Relaxed point defects in MgCa3S4 (R-3m)

Each is one defect in a periodic cell, named by the atoms that it adds and removes. Nearby atoms may have rearranged, and its site needn't be the most stable one. Unless it was free, the lattice is the bulk crystal's, which may come from another functional.

La in place of one Ca atom (Ca20LaMg7S28, charge -1, atomic moments summing to 0.7 μB), relaxed in r2SCAN:
56
Lattice="-9.8532 3.4133 0 -1.9706 10.2398 0 -1.9706 -1.1378 -12.8827" pbc="T T T"
S -5.912 1.128 -11.471
S -3.933 4.546 -11.469
S -11.817 4.552 -11.463
S -7.876 4.553 -11.479
S -9.854 7.962 -11.467
S -5.911 7.963 -11.462
S -11.828 11.381 -11.47
Ca -3.939 0.013 -9.786
Ca -9.828 3.429 -9.781
Ca -5.91 3.394 -9.782
Ca -11.821 6.83 -9.764
Ca -7.882 6.827 -9.768
Ca -3.944 6.824 -9.769
Ca -9.876 10.252 -9.785
S -5.91 5.619 -8.169
S -7.929 9.129 -8.154
S -3.892 9.124 -8.154
S -7.881 2.272 -8.116
S -3.933 2.269 -8.115
S -9.848 5.693 -8.113
S -11.829 9.101 -8.115
Ca -5.9 1.138 -6.444
Ca -1.968 1.136 -6.44
Ca -3.947 4.549 -6.443
Ca -7.88 4.552 -6.446
Ca -9.876 7.962 -6.444
La -5.911 7.962 -6.444
Ca -11.795 11.376 -6.444
S -9.853 3.405 -4.776
S -5.915 3.418 -4.773
S -1.966 3.415 -4.771
S -9.843 10.238 -4.774
S -7.926 6.804 -4.732
S -3.891 6.799 -4.733
S -5.908 10.305 -4.721
Ca -3.938 2.29 -3.107
Ca -9.873 5.668 -3.108
Ca -5.909 5.672 -3.101
Ca -1.942 5.676 -3.102
Ca -7.875 9.104 -3.117
Ca -3.935 9.101 -3.119
Ca -9.85 12.509 -3.124
S -1.971 1.136 -1.408
S -7.883 4.548 -1.424
S -3.934 4.557 -1.417
S -9.844 7.957 -1.419
S -5.908 7.963 -1.427
S -1.963 7.965 -1.419
S -7.885 11.382 -1.417
Mg -5.915 3.41 -0.002
Mg -1.962 3.416 -0.001
Mg -7.88 6.828 -0.005
Mg -3.933 6.828 0
Mg -9.85 10.238 -0.003
Mg -5.914 10.234 -0.005
Mg -11.821 13.649 0.001

La in place of one Ca atom (Ca20LaMg7S28, charge -3, atomic moments summing to 0.7 μB), loosely relaxed in r2SCAN:
56
Lattice="-9.8532 3.4133 0 -1.9706 10.2398 0 -1.9706 -1.1378 -12.8827" pbc="T T T"
Mg -11.818 2.275 -12.88
S -5.905 1.128 -11.475
S -3.932 4.549 -11.467
S -11.821 4.556 -11.469
S -7.875 4.554 -11.477
S -9.852 7.959 -11.468
S -5.907 7.958 -11.468
S -11.825 11.373 -11.473
Ca -9.839 3.426 -9.754
Ca -5.918 3.388 -9.757
Ca -9.878 10.253 -9.756
Ca -11.826 6.827 -9.741
Ca -7.879 6.835 -9.731
Ca -3.955 6.838 -9.72
Ca -5.91 10.222 -9.724
S -5.91 5.605 -8.172
S -7.948 9.143 -8.175
S -3.865 9.144 -8.177
S -7.88 2.272 -8.11
S -3.931 2.271 -8.114
S -9.849 5.694 -8.119
S -11.825 9.092 -8.116
Ca -1.969 1.117 -6.442
Ca -7.878 4.572 -6.444
Ca -3.943 4.562 -6.442
Ca -9.822 7.96 -6.439
La -5.912 7.964 -6.445
Ca -11.85 11.379 -6.449
Ca -7.874 11.364 -6.446
S -9.852 3.404 -4.77
S -5.917 3.415 -4.774
S -1.968 3.416 -4.776
S -9.847 10.247 -4.772
S -7.953 6.785 -4.709
S -3.872 6.785 -4.714
S -5.908 10.319 -4.717
Ca -5.909 5.704 -3.164
Ca -7.863 9.091 -3.167
Ca -3.939 9.093 -3.156
Ca -3.929 2.295 -3.131
Ca -9.862 5.671 -3.135
Ca -1.94 5.675 -3.132
Ca -9.846 12.511 -3.146
S -1.972 1.134 -1.408
S -7.88 4.543 -1.419
S -3.941 4.557 -1.414
S -9.847 7.963 -1.417
S -5.912 7.968 -1.42
S -1.966 7.967 -1.418
S -7.886 11.379 -1.419
Mg -5.913 3.409 -0.004
Mg -1.964 3.416 0.001
Mg -7.883 6.825 -0.007
Mg -3.936 6.825 -0.002
Mg -9.85 10.238 -0.003
Mg -5.911 10.237 -0.003

La in place of one Ca atom (Ca20LaMg7S28, charge -2, atomic moments summing to 0.3 μB), loosely relaxed in r2SCAN:
56
Lattice="-9.8532 3.4133 0 -1.9706 10.2398 0 -1.9706 -1.1378 -12.8827" pbc="T T T"
Mg -3.955 9.091 -12.88
S -5.926 1.122 -11.469
S -11.83 4.548 -11.467
S -7.89 4.543 -11.483
S -3.946 4.539 -11.473
S -9.866 7.955 -11.468
S -5.925 7.956 -11.462
S -11.841 11.375 -11.472
Ca -3.953 0.008 -9.769
Ca -9.848 3.429 -9.763
Ca -5.929 3.394 -9.766
Ca -9.898 10.249 -9.771
Ca -11.841 6.827 -9.747
Ca -7.9 6.819 -9.75
Ca -3.969 6.823 -9.74
S -5.925 5.607 -8.173
S -7.94 9.126 -8.159
S -3.899 9.123 -8.165
S -7.895 2.263 -8.121
S -3.948 2.262 -8.118
S -9.862 5.69 -8.115
S -11.839 9.095 -8.115
Ca -1.987 1.117 -6.444
Ca -3.963 4.544 -6.448
Ca -7.89 4.556 -6.449
Ca -9.884 7.953 -6.443
La -5.923 7.959 -6.443
Ca -11.817 11.378 -6.446
Ca -7.886 11.373 -6.443
S -9.868 3.402 -4.773
S -5.929 3.415 -4.772
S -1.983 3.411 -4.772
S -9.862 10.235 -4.774
S -7.948 6.79 -4.728
S -3.906 6.788 -4.732
S -5.923 10.312 -4.717
Ca -7.879 9.089 -3.152
Ca -3.948 2.284 -3.122
Ca -9.882 5.664 -3.126
Ca -5.924 5.669 -3.12
Ca -1.95 5.665 -3.119
Ca -3.949 9.095 -3.142
Ca -9.859 12.503 -3.143
S -1.986 1.131 -1.409
S -7.901 4.542 -1.423
S -3.951 4.556 -1.419
S -9.859 7.957 -1.414
S -5.924 7.961 -1.426
S -1.981 7.961 -1.424
S -7.902 11.373 -1.419
Mg -5.93 3.4 -0.006
Mg -1.977 3.412 -0.003
Mg -7.893 6.824 -0.01
Mg -3.947 6.824 0.001
Mg -9.865 10.236 -0.002
Mg -5.929 10.231 -0.007

La in place of one Ca atom (Ca47LaMg16S64, charge +1), relaxed in r2SCAN:
128
Lattice="-15.7652 0 0 -7.8826 -13.653 0 -7.8826 4.551 12.8827" pbc="T T T"
Mg -19.712 -13.645 0.006
Mg -15.765 -13.608 0.027
Mg -11.817 -13.645 0.006
Mg -21.673 -10.249 0.006
Mg -17.733 -10.237 0.008
Mg -13.797 -10.237 0.008
Mg -9.856 -10.249 0.008
Mg -19.668 -6.85 0.027
Mg -15.764 -6.83 0.007
Mg -11.863 -6.85 0.027
Mg -17.725 -3.411 0.007
Mg -13.804 -3.411 0.007
Mg -15.765 0 0.004
Mg -7.883 -6.88 0.055
Mg -9.898 -3.385 0.056
Mg -5.864 -3.385 0.058
S -19.705 -11.378 1.427
S -15.764 -11.37 1.43
S -11.825 -11.378 1.428
S -7.881 -11.376 1.423
S -17.728 -7.967 1.431
S -13.8 -7.968 1.431
S -9.855 -7.966 1.424
S -5.91 -7.966 1.425
S -15.765 -4.553 1.428
S -11.826 -4.552 1.424
S -7.882 -4.551 1.401
S -3.936 -4.553 1.424
S -13.792 -1.138 1.423
S -9.853 -1.134 1.425
S -5.91 -1.133 1.424
S -1.972 -1.138 1.423
Ca -21.678 -12.515 3.103
Ca -17.734 -12.512 3.107
Ca -13.796 -12.512 3.108
Ca -9.851 -12.515 3.102
Ca -19.703 -9.102 3.106
Ca -15.765 -9.102 3.109
Ca -11.825 -9.102 3.107
Ca -7.883 -9.106 3.11
Ca -17.734 -5.69 3.109
Ca -13.795 -5.69 3.107
Ca -9.853 -5.688 3.108
Ca -5.911 -5.687 3.107
Ca -15.764 -2.274 3.101
Ca -11.826 -2.274 3.11
Ca -7.882 -2.275 3.107
Ca -3.938 -2.274 3.11
S -21.671 -10.239 4.774
S -17.732 -10.237 4.772
S -13.797 -10.237 4.771
S -9.858 -10.24 4.775
S -19.706 -6.828 4.774
S -15.764 -6.831 4.77
S -11.824 -6.828 4.774
S -7.881 -6.826 4.771
S -17.732 -3.416 4.774
S -13.797 -3.417 4.775
S -9.852 -3.412 4.771
S -5.912 -3.413 4.772
S -15.765 -0.001 4.781
S -11.821 0.004 4.773
S -7.883 0 4.774
S -3.942 0.004 4.773
Ca -23.646 -11.357 6.409
Ca -19.687 -11.367 6.426
Ca -15.764 -11.375 6.44
Ca -11.844 -11.367 6.427
Ca -21.678 -7.961 6.441
Ca -17.732 -7.963 6.44
Ca -13.797 -7.965 6.441
Ca -9.851 -7.96 6.441
Ca -23.648 -4.551 6.443
Ca -19.709 -4.553 6.439
Ca -15.765 -4.576 6.427
Ca -11.819 -4.552 6.44
Ca -17.754 -1.147 6.413
Ca -13.775 -1.147 6.411
Ca -9.851 -1.14 6.441
Ca -5.914 -1.139 6.44
S -27.592 -9.1 8.106
S -23.648 -9.109 8.113
S -19.701 -9.1 8.105
S -15.765 -9.103 8.112
S -25.619 -5.689 8.113
S -21.675 -5.689 8.112
S -17.736 -5.691 8.109
S -13.793 -5.692 8.107
S -23.647 -2.274 8.111
S -19.703 -2.274 8.113
S -15.764 -2.29 8.104
S -11.829 -2.274 8.113
S -21.68 1.14 8.108
S -17.746 1.147 8.107
S -13.784 1.145 8.109
S -9.849 1.142 8.106
Ca -25.643 -10.195 9.783
Ca -21.65 -10.193 9.782
Ca -27.589 -6.828 9.783
Ca -23.647 -6.822 9.781
Ca -19.707 -6.829 9.783
Ca -15.764 -6.832 9.782
Ca -17.76 -3.454 9.782
Ca -13.77 -3.456 9.782
Ca -25.613 -3.415 9.781
Ca -21.682 -3.416 9.782
Ca -23.649 0 9.783
Ca -19.754 -0.001 9.781
La -15.768 -0.006 9.835
Ca -11.772 -0.001 9.781
Ca -21.68 3.416 9.782
Ca -9.85 3.416 9.783
S -29.56 -7.964 11.466
S -25.618 -7.956 11.471
S -21.678 -7.957 11.471
S -17.735 -7.964 11.465
S -27.583 -4.555 11.469
S -23.648 -4.552 11.467
S -19.711 -4.555 11.469
S -15.766 -4.547 11.463
S -17.777 -1.161 11.476
S -13.753 -1.16 11.474
S -25.612 -1.141 11.472
S -21.682 -1.14 11.47
S -23.647 2.276 11.465
S -19.702 2.273 11.463
S -15.764 2.321 11.472
S -11.828 2.273 11.463

La in place of one Ca atom (Ca47LaMg16S64, atomic moments summing to 0.3 μB), relaxed in r2SCAN:
128
Lattice="-15.7652 0 0 -7.8826 -13.653 0 -7.8826 4.551 12.8827" pbc="T T T"
Mg -15.763 -13.618 0.017
Mg -11.814 -13.647 0.001
Mg -9.852 -10.249 -0.001
Mg -7.877 -6.873 0.045
Mg -19.673 -6.844 0.017
Mg -15.762 -6.827 0.001
Mg -11.855 -6.845 0.019
Mg -17.723 -3.412 0
Mg -13.799 -3.413 -0.001
Mg -9.887 -3.387 0.042
Mg -5.868 -3.39 0.044
Mg -15.762 0.001 0
S -19.703 -11.377 1.418
S -15.761 -11.37 1.416
S -11.821 -11.377 1.415
S -7.878 -11.374 1.412
S -17.726 -7.969 1.415
S -13.798 -7.971 1.417
S -9.853 -7.969 1.414
S -5.906 -7.971 1.416
S -15.762 -4.552 1.417
S -11.824 -4.551 1.416
S -7.88 -4.551 1.399
S -3.93 -4.55 1.416
S -13.789 -1.14 1.41
S -9.853 -1.135 1.416
S -5.905 -1.133 1.415
S -1.968 -1.14 1.41
Ca -21.675 -12.516 3.09
Ca -17.728 -12.511 3.096
Ca -13.791 -12.511 3.1
Ca -9.848 -12.517 3.093
Ca -19.696 -9.099 3.096
Ca -15.761 -9.102 3.101
Ca -11.826 -9.103 3.101
Ca -7.879 -9.104 3.101
Ca -17.729 -5.691 3.1
Ca -13.794 -5.692 3.1
Ca -9.85 -5.69 3.1
Ca -5.903 -5.687 3.096
Ca -15.762 -2.273 3.096
Ca -11.823 -2.273 3.101
Ca -7.874 -2.271 3.099
Ca -3.933 -2.272 3.105
S -21.667 -10.242 4.761
S -17.73 -10.239 4.76
S -13.796 -10.239 4.76
S -9.856 -10.241 4.762
S -19.702 -6.829 4.765
S -15.762 -6.833 4.76
S -11.823 -6.828 4.766
S -7.876 -6.825 4.764
S -17.731 -3.421 4.759
S -13.794 -3.419 4.763
S -9.849 -3.413 4.762
S -5.91 -3.417 4.764
S -15.762 0.002 4.768
S -11.819 0.007 4.765
S -7.881 0.004 4.766
S -3.941 0.006 4.76
Ca -23.645 -11.358 6.412
Ca -19.684 -11.365 6.424
Ca -15.759 -11.37 6.433
Ca -11.836 -11.369 6.429
Ca -21.672 -7.964 6.435
Ca -17.727 -7.966 6.432
Ca -13.796 -7.969 6.435
Ca -9.851 -7.963 6.437
Ca -23.645 -4.551 6.442
Ca -19.702 -4.552 6.434
Ca -15.763 -4.57 6.427
Ca -11.819 -4.554 6.439
Ca -17.743 -1.145 6.419
Ca -13.779 -1.148 6.413
Ca -9.848 -1.139 6.437
Ca -5.907 -1.138 6.433
S -27.592 -9.094 8.107
S -23.643 -9.102 8.114
S -19.696 -9.099 8.106
S -15.765 -9.101 8.112
S -25.616 -5.691 8.112
S -21.67 -5.692 8.11
S -17.734 -5.7 8.106
S -13.789 -5.701 8.103
S -23.644 -2.271 8.112
S -19.702 -2.276 8.114
S -15.761 -2.302 8.095
S -11.823 -2.273 8.112
S -21.684 1.141 8.106
S -17.752 1.15 8.097
S -13.777 1.145 8.101
S -9.844 1.143 8.102
Ca -27.589 -6.826 9.781
Ca -23.647 -6.822 9.78
Ca -19.704 -6.83 9.781
Ca -15.758 -6.829 9.778
Ca -17.754 -3.455 9.772
Ca -13.776 -3.45 9.772
Ca -25.615 -3.418 9.779
Ca -21.682 -3.42 9.778
Ca -23.65 0.001 9.782
Ca -19.752 0.001 9.771
La -15.765 -0.006 9.8
Ca -11.775 0 9.777
Ca -21.677 3.416 9.776
Ca -17.752 3.443 9.771
Ca -13.77 3.447 9.777
Ca -9.847 3.413 9.78
S -29.558 -7.966 11.465
S -25.614 -7.959 11.467
S -21.673 -7.961 11.467
S -17.73 -7.965 11.461
S -27.58 -4.551 11.47
S -19.706 -4.553 11.467
S -23.645 -4.55 11.469
S -15.762 -4.546 11.464
S -17.771 -1.158 11.472
S -13.75 -1.157 11.478
S -25.61 -1.141 11.469
S -21.678 -1.142 11.465
S -23.643 2.279 11.463
S -19.7 2.274 11.463
S -15.758 2.32 11.479
S -11.822 2.275 11.463
Mg -27.589 -9.094 12.88
Mg -29.552 -5.697 12.878
Mg -25.615 -5.69 12.88
Mg -21.675 -5.69 12.88

One Ca vacancy (Ca20Mg7S28, charge -2), relaxed in r2SCAN:
55
Lattice="-9.8532 3.4133 0 -1.9706 10.2398 0 -1.9706 -1.1378 -12.8827" pbc="T T T"
S -5.909 7.964 -11.454
S -5.924 1.14 -11.44
S -7.874 4.536 -11.445
S -3.945 4.521 -11.446
S -11.795 4.556 -11.445
S -9.868 7.986 -11.449
S -11.813 11.393 -11.44
Ca -3.939 0.005 -9.793
Ca -9.845 3.417 -9.78
Ca -5.914 3.409 -9.782
Ca -11.818 6.827 -9.785
Ca -7.891 6.822 -9.795
Ca -3.929 6.816 -9.796
Ca -9.854 10.243 -9.783
S -7.885 2.269 -8.11
S -3.933 2.269 -8.119
S -9.855 5.697 -8.108
S -5.909 5.7 -8.125
S -11.816 9.105 -8.11
S -7.881 9.092 -8.12
S -3.941 9.096 -8.125
Ca -5.915 1.14 -6.429
Ca -1.968 1.095 -6.378
Ca -3.94 4.54 -6.43
Ca -7.87 4.551 -6.429
Ca -9.85 7.966 -6.426
Ca -5.878 7.986 -6.378
Ca -11.855 11.394 -6.375
S -9.795 3.445 -4.827
S -5.907 3.412 -4.751
S -1.958 3.41 -4.765
S -7.885 6.831 -4.768
S -3.94 6.756 -4.829
S -9.853 10.231 -4.762
S -5.966 10.273 -4.826
Ca -3.904 2.208 -3.107
Ca -9.883 5.621 -3.098
Ca -5.872 5.751 -3.107
Ca -2.007 5.751 -3.101
Ca -7.803 9.1 -3.1
Ca -9.925 12.52 -3.108
S -1.968 1.209 -1.353
S -7.875 4.538 -1.421
S -3.95 4.552 -1.423
S -5.97 7.929 -1.352
S -1.905 7.924 -1.351
S -9.852 7.962 -1.444
S -7.874 11.383 -1.425
Mg -3.941 6.88 -0.091
Mg -5.863 10.215 -0.087
Mg -2.016 10.208 -0.084
Mg -5.909 3.411 -0.009
Mg -1.959 3.39 -0.034
Mg -7.869 6.847 -0.032
Mg -9.875 10.238 -0.03

One interstitial S atom (Ca21Mg7S29, charge -2), relaxed in r2SCAN:
57
Lattice="-9.8532 3.4133 0 -1.9706 10.2398 0 -1.9706 -1.1378 -12.8827" pbc="T T T"
Mg -7.82 2.159 -12.807
Mg -3.914 2.41 -12.818
Mg -6.041 5.637 -12.823
Mg -9.84 5.769 -12.808
Mg -11.744 9.025 -12.813
Mg -7.938 9.056 -12.805
S -5.797 1.152 -11.466
S -7.939 4.414 -11.464
S -4.028 4.655 -11.471
S -11.828 5.202 -11.5
S -6.396 7.645 -11.501
S -11.346 11.042 -11.488
S -9.824 7.962 -11.423
S -3.944 9.175 -11.078
Ca -3.961 6.918 -9.863
Ca -3.891 0.014 -9.805
Ca -9.892 3.384 -9.792
Ca -5.909 3.418 -9.787
Ca -7.991 6.718 -9.709
Ca -11.855 7.007 -9.694
Ca -9.707 10.191 -9.7
S -7.861 2.277 -8.073
S -3.949 2.303 -8.07
S -5.92 5.672 -8.081
S -9.91 5.678 -8.029
S -7.835 9.06 -8.038
S -11.815 9.183 -8.031
S -3.94 9.11 -7.87
Ca -5.899 1.135 -6.441
Ca -1.985 1.14 -6.394
Ca -7.89 4.541 -6.43
Ca -3.943 4.571 -6.442
Ca -5.897 7.943 -6.41
Ca -9.856 7.971 -6.424
Ca -11.82 11.411 -6.394
S -5.9 3.403 -4.768
S -1.976 3.435 -4.755
S -7.89 6.811 -4.771
S -9.846 10.246 -4.774
S -5.923 10.247 -4.753
S -9.84 3.43 -4.71
S -3.951 6.806 -4.737
Ca -3.921 2.278 -3.09
Ca -9.851 5.733 -3.084
Ca -5.925 5.658 -3.094
Ca -1.982 5.709 -3.097
Ca -7.883 9.1 -3.121
Ca -3.982 9.084 -3.094
Ca -9.814 12.49 -3.092
S -1.968 1.139 -1.462
S -7.881 4.538 -1.458
S -5.983 7.901 -1.503
S -1.98 7.959 -1.477
S -9.866 8.055 -1.51
S -7.804 11.343 -1.495
S -3.943 4.545 -1.426
Mg -9.855 3.389 -0.442

One interstitial S atom (Ca21Mg7S29, charge -1, atomic moments summing to 0.6 μB), relaxed in r2SCAN:
57
Lattice="-9.8532 3.4133 0 -1.9706 10.2398 0 -1.9706 -1.1378 -12.8827" pbc="T T T"
Mg -3.966 2.391 -12.855
Mg -9.777 5.76 -12.87
Mg -7.871 2.158 -12.815
Mg -6.003 5.61 -12.821
Mg -11.733 9.02 -12.828
Mg -7.87 9.049 -12.813
S -11.793 5.227 -11.552
S -7.937 4.424 -11.456
S -3.99 4.642 -11.45
S -6.231 7.672 -11.462
S -11.53 11.101 -11.461
S -5.832 1.133 -11.441
S -9.796 7.971 -11.428
S -2.031 -0.595 -11.187
Ca -3.962 7.018 -9.91
Ca -5.895 3.429 -9.775
Ca -9.82 3.361 -9.709
Ca -7.963 6.722 -9.718
Ca -11.851 7.009 -9.662
Ca -9.77 10.199 -9.716
Ca -5.993 10.217 -9.667
S -7.842 2.261 -8.061
S -3.947 2.289 -8.068
S -5.904 5.685 -8.093
S -9.903 5.668 -8.043
S -7.891 9.041 -8.029
S -11.835 9.185 -8.041
S -3.95 9.093 -7.925
Ca -1.982 1.125 -6.394
Ca -7.877 4.545 -6.426
Ca -3.948 4.567 -6.439
Ca -5.91 7.932 -6.406
Ca -9.874 7.956 -6.407
Ca -11.822 11.397 -6.392
Ca -7.872 11.361 -6.416
S -5.897 3.396 -4.769
S -1.983 3.406 -4.758
S -7.888 6.803 -4.759
S -9.848 10.232 -4.77
S -5.919 10.233 -4.753
S -9.84 3.419 -4.724
S -3.952 6.799 -4.745
Ca -3.93 2.26 -3.086
Ca -5.916 5.649 -3.096
Ca -9.852 5.713 -3.083
Ca -1.981 5.672 -3.117
Ca -7.878 9.094 -3.114
Ca -3.974 9.072 -3.117
Ca -9.809 12.48 -3.114
S -5.944 7.908 -1.473
S -1.976 7.907 -1.494
S -9.856 8.038 -1.502
S -7.828 11.344 -1.459
S -1.968 1.112 -1.448
S -7.875 4.52 -1.45
S -3.942 4.529 -1.414
Mg -11.804 13.515 -0.478

One interstitial Ca atom (Ca22Mg7S28, charge +2), loosely relaxed in r2SCAN:
57
Lattice="-9.8532 3.4133 0 -1.9706 10.2398 0 -1.9706 -1.1378 -12.8827" pbc="T T T"
Mg -5.996 5.64 -12.75
Mg -7.789 2.229 -12.745
Mg -3.942 2.382 -12.748
Mg -9.883 5.751 -12.729
Mg -11.754 9.097 -12.722
Mg -7.915 9.05 -12.725
Ca -3.94 9.109 -12.439
S -5.854 1.129 -11.405
S -7.927 4.507 -11.404
S -3.96 4.612 -11.404
S -11.823 4.709 -11.288
S -6.038 7.885 -11.29
S -9.85 7.963 -11.347
S -11.692 11.311 -11.294
Ca -5.915 3.411 -9.707
Ca -7.935 6.778 -9.65
Ca -3.964 0.02 -9.65
Ca -9.821 3.429 -9.632
Ca -3.945 6.798 -9.643
Ca -11.836 6.898 -9.642
Ca -9.79 10.227 -9.65
S -7.881 2.285 -8.009
S -3.947 2.283 -8.038
S -9.872 5.674 -7.987
S -5.928 5.673 -8.039
S -11.813 9.135 -8.014
S -7.869 9.086 -8.031
S -3.929 9.112 -8.032
Ca -1.999 1.15 -6.369
Ca -7.864 4.558 -6.363
Ca -3.945 4.552 -6.418
Ca -9.842 7.969 -6.408
Ca -5.914 7.963 -6.424
Ca -11.82 11.37 -6.366
Ca -7.886 11.37 -6.416
S -5.863 3.408 -4.736
S -1.995 3.459 -4.739
S -3.97 6.788 -4.745
S -7.832 6.86 -4.719
S -9.847 10.187 -4.721
S -5.964 10.26 -4.727
S -9.858 3.417 -4.63
Ca -3.894 2.297 -3.052
Ca -5.912 5.634 -3.05
Ca -2.016 5.723 -3.056
Ca -9.852 6.078 -3.138
Ca -4.282 8.909 -3.144
Ca -9.519 12.318 -3.135
Ca -7.884 9.107 -3.016
Mg -9.865 3.412 -2.3
S -1.926 1.116 -1.451
S -7.936 4.518 -1.464
S -1.981 8.022 -1.452
S -3.938 4.548 -1.345
S -5.979 7.898 -1.306
S -9.877 8.06 -1.308
S -7.796 11.351 -1.303

S in place of one Ca atom (Ca20Mg7S29, charge +2), loosely relaxed in r2SCAN:
56
Lattice="-9.8532 3.4133 0 -1.9706 10.2398 0 -1.9706 -1.1378 -12.8827" pbc="T T T"
Mg -11.78 2.286 -12.792
Mg -3.972 2.56 -12.761
Mg -10.084 5.519 -12.759
Mg -5.934 5.642 -12.784
Mg -11.553 8.985 -12.759
Mg -7.904 9.14 -12.786
S -5.861 1.153 -11.541
S -11.958 4.527 -11.492
S -7.917 4.585 -11.54
S -3.899 4.676 -11.496
S -9.76 7.861 -11.491
S -5.913 7.963 -11.492
S -11.835 11.328 -11.55
Ca -9.857 3.4 -9.769
Ca -5.922 3.425 -9.763
Ca -9.839 10.242 -9.766
Ca -11.82 6.827 -9.719
Ca -7.849 6.807 -9.729
Ca -3.937 6.863 -9.736
Ca -5.943 10.219 -9.732
S -7.883 2.273 -8.146
S -3.949 2.282 -8.133
S -9.859 5.672 -8.128
S -5.895 5.681 -8.113
S -11.808 9.111 -8.127
S -7.894 9.094 -8.116
S -3.935 9.117 -8.125
Ca -1.978 1.111 -6.408
Ca -7.888 4.55 -6.446
Ca -3.927 4.556 -6.443
Ca -9.849 7.959 -6.445
Ca -5.885 7.979 -6.409
Ca -11.843 11.397 -6.411
Ca -7.877 11.365 -6.446
S -9.851 3.418 -4.757
S -5.908 3.407 -4.792
S -1.964 3.396 -4.767
S -7.864 6.833 -4.764
S -3.934 6.829 -4.752
S -9.87 10.247 -4.768
S -5.913 10.236 -4.752
Ca -7.882 2.317 -3.184
Ca -3.969 2.251 -3.179
Ca -9.817 5.679 -3.187
Ca -5.87 5.664 -3.184
Ca -1.994 5.657 -3.187
Ca -7.893 9.138 -3.189
S -3.935 9.089 -2.688
S -1.966 0.732 -1.633
S -5.569 8.148 -1.639
S -2.311 8.164 -1.639
S -3.908 4.534 -1.424
S -7.883 4.588 -1.429
S -9.85 7.969 -1.412
S -7.906 11.359 -1.427
Mg -5.908 3.413 -0.034

S in place of one Ca atom (Ca20Mg7S29, charge -2), relaxed in r2SCAN:
56
Lattice="-9.8532 3.4133 0 -1.9706 10.2398 0 -1.9706 -1.1378 -12.8827" pbc="T T T"
Mg -11.642 8.953 -12.861
S -5.92 1.143 -11.457
S -3.966 4.526 -11.502
S -7.892 4.564 -11.467
S -5.975 8.005 -11.503
S -11.817 4.613 -11.432
S -9.88 7.967 -11.413
S -11.678 11.454 -11.355
Ca -3.935 6.85 -9.904
Ca -3.972 0.003 -9.804
Ca -9.839 3.448 -9.765
Ca -5.929 3.418 -9.824
Ca -11.86 6.849 -9.77
Ca -7.898 6.836 -9.813
Ca -9.828 10.253 -9.756
S -3.972 2.259 -8.15
S -5.922 5.709 -8.192
S -3.962 9.096 -8.172
S -7.889 2.29 -8.113
S -9.872 5.716 -8.131
S -11.852 9.122 -8.142
S -7.891 9.094 -8.125
Ca -3.995 4.517 -6.497
Ca -7.875 4.57 -6.463
Ca -9.883 7.974 -6.469
Ca -1.998 1.079 -6.436
Ca -5.906 7.981 -6.432
Ca -11.89 11.403 -6.401
Ca -7.918 11.384 -6.433
S -9.813 3.484 -4.897
S -4.005 6.712 -4.931
S -5.981 10.258 -4.86
S -5.958 3.407 -4.761
S -2 3.36 -4.849
S -7.922 6.851 -4.813
S -9.902 10.227 -4.792
Ca -3.956 2.198 -3.153
Ca -9.901 5.637 -3.162
Ca -2.059 5.591 -3.234
Ca -7.859 9.124 -3.157
Ca -5.911 5.776 -3.15
Ca -10.035 12.516 -3.105
S -2.851 7.945 -2.238
S -4.036 4.518 -1.463
S -7.896 4.637 -1.455
S -9.922 8.006 -1.477
S -1.989 1.291 -1.387
S -6.133 7.959 -1.372
S -7.859 11.366 -1.441
S -11.291 11.769 -0.761
Mg -4.121 6.896 -0.198
Mg -2.057 3.466 -0.066
Mg -5.855 10.242 -0.138
Mg -0.105 0.338 -0.025
Mg -5.932 3.413 -0.017
Mg -7.91 6.846 -0.046

S in place of one Ca atom (Ca20Mg7S29, charge -4), relaxed in r2SCAN:
56
Lattice="-9.8532 3.4133 0 -1.9706 10.2398 0 -1.9706 -1.1378 -12.8827" pbc="T T T"
Mg -11.658 9.105 -12.868
Mg -7.849 2.224 -12.81
Mg -3.913 2.774 -12.794
Mg -10.014 5.623 -12.837
S -5.923 7.95 -11.597
S -7.875 4.507 -11.4
S -9.916 7.952 -11.384
S -11.712 11.329 -11.395
S -5.998 1.266 -11.297
S -3.935 4.634 -11.3
S -11.719 4.695 -11.256
Ca -3.94 0.052 -9.936
Ca -7.9 6.829 -9.865
Ca -9.846 3.394 -9.799
Ca -3.901 6.903 -9.827
Ca -9.823 10.22 -9.773
Ca -5.929 3.437 -9.727
Ca -11.799 6.86 -9.683
S -5.884 5.728 -8.156
S -7.856 9.06 -8.169
S -7.922 2.276 -8.106
S -3.938 2.255 -8.111
S -9.806 5.685 -8.084
S -11.82 9.12 -8.064
S -3.96 9.097 -8.149
Ca -7.798 4.554 -6.457
Ca -7.957 11.389 -6.516
Ca -1.952 1.051 -6.398
Ca -3.939 4.491 -6.432
Ca -9.82 7.933 -6.435
Ca -5.889 7.943 -6.418
Ca -11.871 11.364 -6.378
S -6.097 10.255 -5.068
S -9.667 3.413 -4.959
S -1.942 3.356 -4.787
S -3.962 6.687 -4.849
S -7.897 6.787 -4.767
S -9.854 10.179 -4.788
S -5.865 3.345 -4.747
Ca -3.688 1.944 -3.072
Ca -5.928 5.647 -3.111
Ca -2.009 5.677 -3.125
Ca -7.718 9.056 -3.129
Ca -9.879 12.439 -3.13
Ca -10.016 5.453 -3.049
S -4.098 9.766 -2.62
S -9.799 8.03 -1.465
S -8.001 4.394 -1.424
S -3.997 4.617 -1.415
S -7.749 11.343 -1.431
S -6.191 7.67 -1.277
S -1.749 7.706 -1.313
S -1.934 1.866 -0.913
Mg -2.492 10.017 -0.739
Mg -5.529 10.095 -0.591
Mg -4.024 6.878 -0.177
